Relaxed structures from a DFT study of SiCl2OC(CH3)(CHC(CH3)(O)) adsorbed on Si-terminated CoSi2(111)

They can include metastable forms and reference structures, such as a clean host or a free molecule. Learned potentials proposed many of the starting structures, and made any amorphous part.

A slab (C5Cl2Co48H7O2Si97), relaxed in rev-vdW-DF2 with the first 72 atoms held:
161
Lattice="13.1029 0 0 -6.5515 11.3475 0 0 0 27.5" pbc="T T F"
Si 4.368 0 6
Si 10.919 0 6
Si 1.092 1.891 6
Si 7.643 1.891 6
Si -2.184 3.783 6
Si 4.368 3.783 6
Si 1.092 5.674 6
Si 7.643 5.674 6
Si -2.184 7.565 6
Si 4.368 7.565 6
Si -5.46 9.456 6
Si 1.092 9.456 6
Co 2.184 0 6.772
Co 8.735 0 6.772
Co -1.092 1.891 6.772
Co 5.46 1.891 6.772
Co 2.184 3.783 6.772
Co 8.735 3.783 6.772
Co -1.092 5.674 6.772
Co 5.459 5.674 6.772
Co -4.368 7.565 6.772
Co 2.184 7.565 6.772
Co -1.092 9.456 6.772
Co 5.459 9.456 6.772
Si 0 0 7.544
Si 6.551 0 7.544
Si 3.276 1.891 7.544
Si 9.827 1.891 7.544
Si 0 3.783 7.544
Si 6.551 3.783 7.544
Si -3.276 5.674 7.544
Si 3.276 5.674 7.544
Si 0 7.565 7.544
Si 6.551 7.565 7.544
Si -3.276 9.456 7.544
Si 3.276 9.456 7.544
Si 2.184 0 9.088
Si 8.735 0 9.088
Si -1.092 1.891 9.088
Si 5.46 1.891 9.088
Si 2.184 3.783 9.088
Si 8.735 3.783 9.088
Si -1.092 5.674 9.088
Si 5.459 5.674 9.088
Si -4.368 7.565 9.088
Si 2.184 7.565 9.088
Si -1.092 9.456 9.088
Si 5.459 9.456 9.088
Co 0 0 9.861
Co 6.551 0 9.861
Co 3.276 1.891 9.861
Co 9.827 1.891 9.861
Co 0 3.783 9.861
Co 6.551 3.783 9.861
Co -3.276 5.674 9.861
Co 3.276 5.674 9.861
Co 0 7.565 9.861
Co 6.551 7.565 9.861
Co -3.276 9.456 9.861
Co 3.276 9.456 9.861
Si 4.368 0 10.633
Si 10.919 0 10.633
Si 1.092 1.891 10.633
Si 7.643 1.891 10.633
Si -2.184 3.783 10.633
Si 4.368 3.783 10.633
Si 1.092 5.674 10.633
Si 7.643 5.674 10.633
Si -2.184 7.565 10.633
Si 4.368 7.565 10.633
Si -5.46 9.456 10.633
Si 1.092 9.456 10.633
Si 0.007 0.005 12.176
Si 3.28 1.887 12.176
Si 9.838 1.909 12.184
Si 0.009 3.808 12.191
Si 6.55 3.777 12.178
Si -3.269 5.67 12.18
Si 3.25 5.676 12.191
Si 0 7.551 12.176
Si 6.532 7.564 12.185
Si -3.263 9.425 12.188
Si 3.279 9.454 12.181
Si 0.012 11.329 12.183
Co 10.928 0.005 12.919
Co 1.101 1.898 12.916
Co 7.646 1.888 12.924
Co 4.364 3.78 12.918
Co 7.641 5.671 12.922
Co -5.459 9.455 12.921
Co -2.181 11.339 12.923
Co -2.169 3.801 12.967
Co 1.077 5.695 13.014
Co -2.163 7.526 13.002
Co 4.341 7.563 12.953
Co 1.108 9.426 12.954
Si -1.077 1.9 13.695
Si 5.462 1.886 13.698
Si 2.186 3.787 13.715
Si 8.738 3.79 13.692
Si 5.446 5.671 13.685
Si 8.729 7.558 13.673
Si -1.085 9.448 13.658
Si 5.455 9.455 13.701
Si -4.363 11.342 13.694
Si 2.193 11.345 13.674
Si -1.088 5.658 13.84
Si 2.181 7.564 13.811
Si 4.357 0.026 15.231
Si 10.935 0.011 15.215
Si 1.12 1.868 15.205
Si 7.634 1.902 15.231
Si 4.391 3.762 15.217
Si 7.617 5.675 15.234
Si 7.623 9.482 15.227
Si 10.913 3.784 15.293
Si 1.078 5.707 15.347
Si -2.171 7.503 15.347
Si 4.359 7.568 15.269
Si 1.111 9.45 15.273
Co 8.702 7.585 15.944
Co -1.103 9.476 15.914
Co 2.178 0.011 16.006
Co 8.737 0.005 15.955
Co -1.08 1.874 15.99
Co 5.463 1.893 16.011
Co 2.216 3.783 16.012
Co 8.729 3.794 15.982
Co 5.449 5.67 15.976
Co 5.45 9.465 16.007
Co -1.091 5.567 16.262
Co 2.207 7.586 16.265
Si 6.554 0.002 16.642
Si 9.819 1.874 16.624
Si 0.091 3.654 16.617
Si -3.294 9.468 16.606
Si 3.282 1.888 16.71
Si 6.547 3.793 16.694
Si 3.317 5.623 16.668
Si 6.539 7.569 16.665
Si -0.042 7.655 16.742
Si 3.314 9.541 16.688
Si -6.549 11.345 16.713
Si 9.698 5.729 16.767
O -3.157 5.797 18.479
C -0.723 5.806 18.506
Si 2.304 7.644 18.512
C -0.35 7.277 18.624
C -1.96 5.184 18.695
H 10.326 3.198 18.795
H 0.123 5.178 18.81
H -2.34 8.11 18.907
C -2.076 3.85 19.345
O 0.901 7.314 19.337
Cl 2.856 9.59 19.323
C -1.348 8.136 19.377
H -0.995 9.176 19.408
H -1.112 3.343 19.467
Cl 3.697 6.467 19.566
H 10.578 4.021 20.34
H -1.446 7.759 20.409

A slab (C5Cl2Co48H7O2Si97), relaxed in rev-vdW-DF2 with the first 72 atoms held:
161
Lattice="13.1029 0 0 -6.5515 11.3475 0 0 0 27.5" pbc="T T F"
Si 4.368 0 6
Si 10.919 0 6
Si 1.092 1.891 6
Si 7.643 1.891 6
Si -2.184 3.783 6
Si 4.368 3.783 6
Si 1.092 5.674 6
Si 7.643 5.674 6
Si -2.184 7.565 6
Si 4.368 7.565 6
Si -5.46 9.456 6
Si 1.092 9.456 6
Co 2.184 0 6.772
Co 8.735 0 6.772
Co -1.092 1.891 6.772
Co 5.46 1.891 6.772
Co 2.184 3.783 6.772
Co 8.735 3.783 6.772
Co -1.092 5.674 6.772
Co 5.459 5.674 6.772
Co -4.368 7.565 6.772
Co 2.184 7.565 6.772
Co -1.092 9.456 6.772
Co 5.459 9.456 6.772
Si 0 0 7.544
Si 6.551 0 7.544
Si 3.276 1.891 7.544
Si 9.827 1.891 7.544
Si 0 3.783 7.544
Si 6.551 3.783 7.544
Si -3.276 5.674 7.544
Si 3.276 5.674 7.544
Si 0 7.565 7.544
Si 6.551 7.565 7.544
Si -3.276 9.456 7.544
Si 3.276 9.456 7.544
Si 2.184 0 9.088
Si 8.735 0 9.088
Si -1.092 1.891 9.088
Si 5.46 1.891 9.088
Si 2.184 3.783 9.088
Si 8.735 3.783 9.088
Si -1.092 5.674 9.088
Si 5.459 5.674 9.088
Si -4.368 7.565 9.088
Si 2.184 7.565 9.088
Si -1.092 9.456 9.088
Si 5.459 9.456 9.088
Co 0 0 9.861
Co 6.551 0 9.861
Co 3.276 1.891 9.861
Co 9.827 1.891 9.861
Co 0 3.783 9.861
Co 6.551 3.783 9.861
Co -3.276 5.674 9.861
Co 3.276 5.674 9.861
Co 0 7.565 9.861
Co 6.551 7.565 9.861
Co -3.276 9.456 9.861
Co 3.276 9.456 9.861
Si 4.368 0 10.633
Si 10.919 0 10.633
Si 1.092 1.891 10.633
Si 7.643 1.891 10.633
Si -2.184 3.783 10.633
Si 4.368 3.783 10.633
Si 1.092 5.674 10.633
Si 7.643 5.674 10.633
Si -2.184 7.565 10.633
Si 4.368 7.565 10.633
Si -5.46 9.456 10.633
Si 1.092 9.456 10.633
Si 6.549 0.003 12.175
Si 3.254 1.897 12.183
Si 9.844 1.872 12.191
Si -0.001 3.787 12.181
Si 6.545 3.781 12.179
Si 3.29 5.697 12.185
Si 9.835 5.655 12.185
Si -0.001 7.57 12.174
Si 6.545 7.57 12.18
Si -3.31 9.454 12.188
Si 3.295 9.476 12.19
Si 6.54 11.343 12.176
Co 4.362 0.002 12.92
Co 7.645 1.891 12.92
Co 4.36 3.785 12.929
Co 1.098 5.684 12.917
Co 7.64 5.671 12.922
Co -2.188 7.565 12.92
Co 1.092 9.462 12.909
Co 1.058 1.895 12.952
Co -2.168 3.76 12.956
Co 4.381 7.592 12.975
Co 7.596 9.456 13.004
Co 4.396 11.345 13.017
Si 2.174 0.005 13.648
Si 8.736 0.003 13.694
Si 5.453 1.895 13.698
Si 2.177 3.791 13.694
Si 8.742 3.771 13.685
Si -1.088 5.673 13.695
Si 5.465 5.681 13.698
Si 2.186 7.581 13.693
Si 8.73 7.556 13.673
Si -1.099 9.459 13.687
Si 12.01 1.887 13.813
Si 5.444 9.455 13.852
Si 4.404 0.008 15.227
Si 7.613 1.905 15.223
Si 4.374 3.784 15.237
Si 1.096 5.691 15.21
Si 7.657 5.652 15.234
Si -2.155 7.563 15.226
Si 1.059 9.462 15.196
Si 1.08 1.906 15.265
Si -2.171 3.779 15.274
Si 4.379 7.57 15.304
Si 7.583 9.438 15.348
Si 10.95 0.008 15.353
Co 2.219 0.004 15.898
Co -4.34 7.549 15.945
Co 8.717 0.024 15.976
Co 5.457 1.901 16.013
Co 2.181 3.787 15.991
Co 8.743 3.773 15.978
Co -1.079 5.678 15.995
Co 5.472 5.677 15.988
Co 2.165 7.562 15.986
Co -1.078 9.458 15.998
Co -1.093 1.915 16.27
Co 5.371 9.423 16.29
Si 3.267 5.662 16.639
Si -3.253 9.449 16.593
Si 3.116 9.471 16.611
Si 0.122 0.017 16.732
Si 6.549 0.004 16.696
Si 3.275 1.895 16.654
Si 9.749 1.897 16.696
Si 6.564 3.788 16.692
Si 0.045 3.856 16.67
Si -3.267 5.668 16.661
Si -0.003 7.569 16.708
Si 6.655 7.483 16.776
Si 11.932 1.978 18.504
O 6.593 7.779 18.475
C 5.453 9.94 18.512
C 6.589 10.944 18.623
C 5.471 8.549 18.65
H 4.109 6.882 18.769
H 4.496 10.389 18.8
H -4.861 9.551 18.861
Cl 9.839 1.782 19.229
O 12.662 0.748 19.345
C 4.346 7.818 19.302
C -5.275 10.447 19.339
H -4.511 11.237 19.349
H 3.439 8.425 19.405
Cl -0.645 3.654 19.652
H 4.703 7.528 20.306
H -5.538 10.19 20.379

A slab (C5Cl2Co48H7O2Si97), relaxed in rev-vdW-DF2 with the first 72 atoms held:
161
Lattice="13.1029 0 0 -6.5515 11.3475 0 0 0 27.5" pbc="T T F"
Si 4.368 0 6
Si 10.919 0 6
Si 1.092 1.891 6
Si 7.643 1.891 6
Si -2.184 3.783 6
Si 4.368 3.783 6
Si 1.092 5.674 6
Si 7.643 5.674 6
Si -2.184 7.565 6
Si 4.368 7.565 6
Si -5.46 9.456 6
Si 1.092 9.456 6
Co 2.184 0 6.772
Co 8.735 0 6.772
Co -1.092 1.891 6.772
Co 5.46 1.891 6.772
Co 2.184 3.783 6.772
Co 8.735 3.783 6.772
Co -1.092 5.674 6.772
Co 5.459 5.674 6.772
Co -4.368 7.565 6.772
Co 2.184 7.565 6.772
Co -1.092 9.456 6.772
Co 5.459 9.456 6.772
Si 0 0 7.544
Si 6.551 0 7.544
Si 3.276 1.891 7.544
Si 9.827 1.891 7.544
Si 0 3.783 7.544
Si 6.551 3.783 7.544
Si -3.276 5.674 7.544
Si 3.276 5.674 7.544
Si 0 7.565 7.544
Si 6.551 7.565 7.544
Si -3.276 9.456 7.544
Si 3.276 9.456 7.544
Si 2.184 0 9.088
Si 8.735 0 9.088
Si -1.092 1.891 9.088
Si 5.46 1.891 9.088
Si 2.184 3.783 9.088
Si 8.735 3.783 9.088
Si -1.092 5.674 9.088
Si 5.459 5.674 9.088
Si -4.368 7.565 9.088
Si 2.184 7.565 9.088
Si -1.092 9.456 9.088
Si 5.459 9.456 9.088
Co 0 0 9.861
Co 6.551 0 9.861
Co 3.276 1.891 9.861
Co 9.827 1.891 9.861
Co 0 3.783 9.861
Co 6.551 3.783 9.861
Co -3.276 5.674 9.861
Co 3.276 5.674 9.861
Co 0 7.565 9.861
Co 6.551 7.565 9.861
Co -3.276 9.456 9.861
Co 3.276 9.456 9.861
Si 4.368 0 10.633
Si 10.919 0 10.633
Si 1.092 1.891 10.633
Si 7.643 1.891 10.633
Si -2.184 3.783 10.633
Si 4.368 3.783 10.633
Si 1.092 5.674 10.633
Si 7.643 5.674 10.633
Si -2.184 7.565 10.633
Si 4.368 7.565 10.633
Si -5.46 9.456 10.633
Si 1.092 9.456 10.633
Si 3.277 1.894 12.183
Si 9.83 1.868 12.186
Si 0.002 3.786 12.17
Si 6.558 3.774 12.181
Si 3.287 5.689 12.187
Si 9.824 5.677 12.182
Si -0.002 7.563 12.182
Si 6.549 7.568 12.183
Si -3.298 9.459 12.189
Si 3.273 9.453 12.182
Si -0.004 11.346 12.183
Si 6.55 11.337 12.17
Co 4.363 0.002 12.935
Co 1.095 1.886 12.947
Co 7.649 1.882 12.938
Co 4.376 3.784 12.929
Co 10.911 3.785 12.94
Co 1.096 5.673 12.942
Co 7.641 5.67 12.928
Co -2.186 7.567 12.93
Co 1.086 9.455 12.925
Co 4.377 7.589 12.961
Co 7.617 9.459 12.982
Co 4.377 11.316 12.973
Si -1.087 1.888 13.606
Si 2.181 0.001 13.699
Si 5.458 1.889 13.714
Si 2.188 3.784 13.682
Si 8.731 3.774 13.704
Si -1.089 5.67 13.695
Si 5.462 5.681 13.704
Si 2.184 7.573 13.702
Si 8.728 7.562 13.683
Si -1.099 9.459 13.703
Si 2.184 11.336 13.717
Si 5.464 9.453 13.82
Si 4.375 0 15.248
Si 7.63 1.88 15.249
Si 4.387 3.785 15.238
Si 7.648 5.646 15.232
Si -2.172 7.57 15.239
Si 1.062 9.456 15.227
Si 1.095 1.896 15.285
Si -2.195 3.811 15.269
Si 1.09 5.682 15.27
Si 4.366 7.572 15.278
Si 7.607 9.464 15.322
Si 4.386 11.295 15.308
Co 11.977 1.898 15.828
Co 5.466 1.888 16.023
Co 2.199 3.798 15.959
Co 8.721 3.77 16.014
Co -1.087 5.676 15.991
Co 5.464 5.678 16.004
Co 2.178 7.576 15.995
Co 8.738 7.556 15.957
Co -1.097 9.456 16.012
Co -4.368 11.343 15.98
Co 2.174 11.328 16.02
Co 5.454 9.427 16.285
Si 3.283 1.908 16.642
Si 9.816 1.877 16.622
Si 9.82 5.68 16.649
Si 0.021 3.75 16.73
Si 6.542 3.787 16.712
Si 3.283 5.679 16.673
Si 6.601 7.491 16.698
Si 0 7.571 16.699
Si -3.275 9.449 16.654
Si 3.202 9.453 16.684
Si -0.007 11.34 16.714
Si 0.005 0.102 16.816
O -0.023 3.454 18.398
Si 5.453 9.268 18.506
C -0.117 0.443 18.809
H -2.46 4.442 18.996
H 1.647 1.692 19.057
C -1.04 2.836 19.086
C 11.98 1.489 19.196
Cl 6.884 7.694 19.177
H -4.579 11.282 19.156
C 1.257 0.728 19.415
O 5.964 10.554 19.395
Cl 3.802 8.579 19.606
C -1.986 3.784 19.745
H 11.132 1.099 19.765
H 10.334 3.253 20.301
H -1.431 4.439 20.435
H 1.154 0.778 20.511

A slab (C5Cl2Co48H7O2Si97), relaxed in rev-vdW-DF2 with the first 72 atoms held:
161
Lattice="13.1029 0 0 -6.5515 11.3475 0 0 0 27.5" pbc="T T F"
Si 4.368 0 6
Si 10.919 0 6
Si 1.092 1.891 6
Si 7.643 1.891 6
Si -2.184 3.783 6
Si 4.368 3.783 6
Si 1.092 5.674 6
Si 7.643 5.674 6
Si -2.184 7.565 6
Si 4.368 7.565 6
Si -5.46 9.456 6
Si 1.092 9.456 6
Co 2.184 0 6.772
Co 8.735 0 6.772
Co -1.092 1.891 6.772
Co 5.46 1.891 6.772
Co 2.184 3.783 6.772
Co 8.735 3.783 6.772
Co -1.092 5.674 6.772
Co 5.459 5.674 6.772
Co -4.368 7.565 6.772
Co 2.184 7.565 6.772
Co -1.092 9.456 6.772
Co 5.459 9.456 6.772
Si 0 0 7.544
Si 6.551 0 7.544
Si 3.276 1.891 7.544
Si 9.827 1.891 7.544
Si 0 3.783 7.544
Si 6.551 3.783 7.544
Si -3.276 5.674 7.544
Si 3.276 5.674 7.544
Si 0 7.565 7.544
Si 6.551 7.565 7.544
Si -3.276 9.456 7.544
Si 3.276 9.456 7.544
Si 2.184 0 9.088
Si 8.735 0 9.088
Si -1.092 1.891 9.088
Si 5.46 1.891 9.088
Si 2.184 3.783 9.088
Si 8.735 3.783 9.088
Si -1.092 5.674 9.088
Si 5.459 5.674 9.088
Si -4.368 7.565 9.088
Si 2.184 7.565 9.088
Si -1.092 9.456 9.088
Si 5.459 9.456 9.088
Co 0 0 9.861
Co 6.551 0 9.861
Co 3.276 1.891 9.861
Co 9.827 1.891 9.861
Co 0 3.783 9.861
Co 6.551 3.783 9.861
Co -3.276 5.674 9.861
Co 3.276 5.674 9.861
Co 0 7.565 9.861
Co 6.551 7.565 9.861
Co -3.276 9.456 9.861
Co 3.276 9.456 9.861
Si 4.368 0 10.633
Si 10.919 0 10.633
Si 1.092 1.891 10.633
Si 7.643 1.891 10.633
Si -2.184 3.783 10.633
Si 4.368 3.783 10.633
Si 1.092 5.674 10.633
Si 7.643 5.674 10.633
Si -2.184 7.565 10.633
Si 4.368 7.565 10.633
Si -5.46 9.456 10.633
Si 1.092 9.456 10.633
Si 3.285 1.872 12.186
Si 9.838 1.91 12.183
Si -0.005 3.781 12.18
Si 6.549 3.785 12.178
Si -3.261 5.698 12.19
Si 3.254 5.673 12.184
Si -0.014 7.571 12.176
Si 6.546 7.562 12.177
Si -3.259 9.437 12.192
Si 3.244 9.461 12.188
Si -0.005 11.34 12.18
Si 6.552 11.339 12.176
Co 10.919 0.002 12.921
Co 1.091 1.882 12.917
Co 7.645 1.893 12.923
Co 4.364 3.782 12.924
Co 7.643 5.678 12.918
Co 4.359 7.567 12.923
Co 7.643 9.445 12.915
Co -2.174 3.809 12.954
Co 1.056 5.675 12.954
Co -2.158 7.569 13.013
Co 1.05 9.456 13.004
Co -2.174 11.326 12.966
Si 8.734 0.009 13.677
Si -1.091 1.898 13.703
Si 5.467 1.885 13.689
Si 2.177 3.776 13.671
Si 8.739 3.796 13.688
Si 5.454 5.675 13.698
Si -4.366 7.56 13.715
Si 2.175 7.562 13.659
Si 5.452 9.456 13.694
Si -4.367 11.331 13.69
Si -1.092 5.678 13.812
Si -1.106 9.461 13.839
Si 10.949 0.005 15.227
Si 1.093 1.872 15.214
Si 7.657 1.914 15.234
Si 4.384 3.787 15.232
Si 7.615 5.665 15.218
Si 4.396 7.562 15.232
Si 7.609 9.444 15.204
Si 4.375 0.006 15.293
Si -2.179 3.789 15.267
Si 1.078 5.661 15.272
Si -2.148 7.558 15.347
Si 1.031 9.478 15.348
Co 8.768 0.019 15.948
Co 2.206 7.565 15.915
Co -1.082 1.894 16.01
Co 5.473 1.891 15.978
Co 2.188 3.778 15.951
Co 8.736 3.792 15.98
Co 5.46 5.67 16.012
Co 8.72 7.535 16.012
Co 5.471 9.455 16.006
Co -4.387 11.344 15.985
Co -1.085 5.64 16.266
Co -1.184 9.507 16.261
Si 3.266 1.907 16.617
Si 3.277 5.674 16.639
Si -3.432 9.441 16.611
Si 3.294 9.469 16.61
Si 13.1 0 16.711
Si 9.835 1.902 16.672
Si 0.055 3.707 16.683
Si 6.564 3.781 16.696
Si 9.763 5.663 16.673
Si 0.098 7.556 16.742
Si 6.545 7.563 16.711
Si 6.663 0.086 16.771
Si -1.07 5.521 18.514
C -1.17 9.067 18.503
O 0.036 11.181 18.482
C -0.08 8.011 18.624
C -1.094 10.449 18.693
H 4.142 0.799 18.787
H -2.136 8.644 18.802
H 1.634 9.32 18.906
Cl 0.371 4.097 19.32
O -0.674 6.909 19.335
C -2.196 11.213 19.337
H 1.887 7.623 19.409
C 1.161 8.448 19.377
H -3.116 10.629 19.455
Cl -2.767 4.871 19.575
H 4.723 0.17 20.334
H 0.883 8.722 20.408
